Relaxed structures from a DFT study of the gas-phase protolysis Rh(acac)3 + CH3OH → Rh(CH3O)(acac)2 + Hacac; Hacac: acetylacetone (enol), acac: acetylacetonate

They can include metastable forms and fragments. Learned potentials proposed many of the starting structures.

A free molecule (11 C, 17 H, 5 O and 1 Rh atoms, singlet), relaxed in ωB97X-D3(BJ):
34
pbc="F F F"
Rh -0.085 -0.555 -0.236
C 2.664 -1.616 2.831
H 3.324 -2.289 2.263
H 3.158 -0.633 2.872
H 2.532 -2.002 3.85
C 1.354 -1.47 2.095
O 1.476 -1.075 0.889
C 0.153 -1.78 2.751
H 0.222 -2.097 3.791
C -1.125 -1.78 2.163
C -2.315 -2.229 2.975
H -2.031 -2.604 3.967
H -3.001 -1.375 3.09
H -2.856 -3.012 2.423
O -1.403 -1.441 0.971
C -2.897 1.088 -2.979
H -3.507 1.592 -2.214
H -3.427 0.167 -3.266
H -2.793 1.742 -3.855
C -1.566 0.723 -2.368
O -1.64 -0.097 -1.402
C -0.385 1.276 -2.901
H -0.492 1.96 -3.743
C 0.921 0.953 -2.501
C 2.096 1.528 -3.252
H 2.747 0.706 -3.586
H 1.789 2.13 -4.117
H 2.686 2.151 -2.561
O 1.243 0.197 -1.526
C 0.674 1.99 0.698
H 0.654 2.531 -0.268
H 1.685 1.569 0.845
H 0.487 2.727 1.5
O -0.34 1.027 0.804

The reactants' complex (16 C, 25 H, 7 O and 1 Rh atoms, singlet), relaxed in ωB97X-D3(BJ):
49
pbc="F F F"
Rh -0.469 0.224 -0.239
C 2.947 2.422 0.998
H 3.511 3.246 0.542
H 2.571 2.725 1.986
H 3.613 1.555 1.14
C 1.796 1.967 0.139
O 0.996 1.168 0.723
C 1.702 2.413 -1.191
H 2.465 3.114 -1.528
C 0.71 2.058 -2.123
C 0.73 2.685 -3.497
H 0.751 1.888 -4.255
H -0.203 3.251 -3.641
H 1.589 3.354 -3.64
O -0.245 1.238 -1.942
C -3.221 2.764 1.777
H -3.681 2.715 2.772
H -2.642 3.695 1.684
H -4.009 2.789 1.009
C -2.311 1.59 1.503
O -1.75 1.625 0.364
C -2.163 0.592 2.484
H -2.716 0.731 3.413
C -1.384 -0.572 2.378
C -1.344 -1.547 3.53
H -1.983 -1.236 4.367
H -1.659 -2.539 3.173
H -0.303 -1.639 3.878
O -0.676 -0.921 1.381
C -3.136 -2.357 -2.329
H -2.982 -3.3 -2.869
H -3.572 -1.611 -3.011
H -3.855 -2.513 -1.511
C -1.853 -1.801 -1.758
O -2.002 -0.734 -1.09
C -0.642 -2.483 -2.004
H -0.706 -3.395 -2.596
C 0.634 -2.106 -1.565
C 1.83 -2.951 -1.922
H 2.488 -2.37 -2.588
H 2.407 -3.168 -1.011
H 1.547 -3.887 -2.421
O 0.915 -1.072 -0.871
C 2.73 -1.337 2.078
H 3.573 -1.538 2.758
H 2.157 -0.475 2.464
H 2.062 -2.218 2.082
O 3.266 -1.081 0.792
H 2.514 -0.953 0.191
